Relaxed structures from a DFT study of the gas-phase ligand exchange Ti(N(CH3)2)4 + SiH2Cl2 → Ti(N(CH3)2)3Cl + SiH2ClN(CH3)2

They can include metastable forms and fragments. Learned potentials proposed many of the starting structures.

An intermediate (8 C, 2 Cl, 26 H, 4 N, 1 Si and 1 Ti atoms, singlet), relaxed in ωB97X-D3(BJ):
42
pbc="F F F"
Ti 0.144 0.093 0.244
C 1.645 -2.39 0.004
H 1.559 -3.283 0.652
H 0.912 -2.496 -0.81
H 2.65 -2.394 -0.456
N 1.415 -1.173 0.756
C 2.379 -0.978 1.823
H 2.165 -0.048 2.367
H 2.356 -1.819 2.541
H 3.404 -0.903 1.416
C -0.78 1.618 -2.017
H -1.8 1.563 -1.604
H -0.857 1.867 -3.09
H -0.241 2.437 -1.524
N -0.063 0.345 -1.837
C -0.798 -0.71 -2.542
H -1.852 -0.731 -2.227
H -0.356 -1.693 -2.335
H -0.759 -0.544 -3.636
C 0.195 2.926 1.414
H 0.485 3.226 0.399
H 0.983 3.285 2.103
H -0.742 3.457 1.675
N 0.024 1.492 1.511
C -0.407 1.084 2.839
H 0.324 1.404 3.606
H -0.504 -0.01 2.9
H -1.387 1.527 3.104
C -2.736 0.026 0.588
H -2.5 1.101 0.588
H -3.415 -0.176 -0.264
H -3.302 -0.19 1.515
N -1.524 -0.766 0.518
C -1.794 -2.182 0.649
H -2.335 -2.399 1.591
H -0.861 -2.76 0.662
H -2.422 -2.56 -0.183
Cl 2.221 1.533 -0.794
Si 1.758 0.448 -2.584
H 1.191 1.162 -3.754
H 1.836 -1.023 -2.49
Cl 3.788 0.633 -3.316
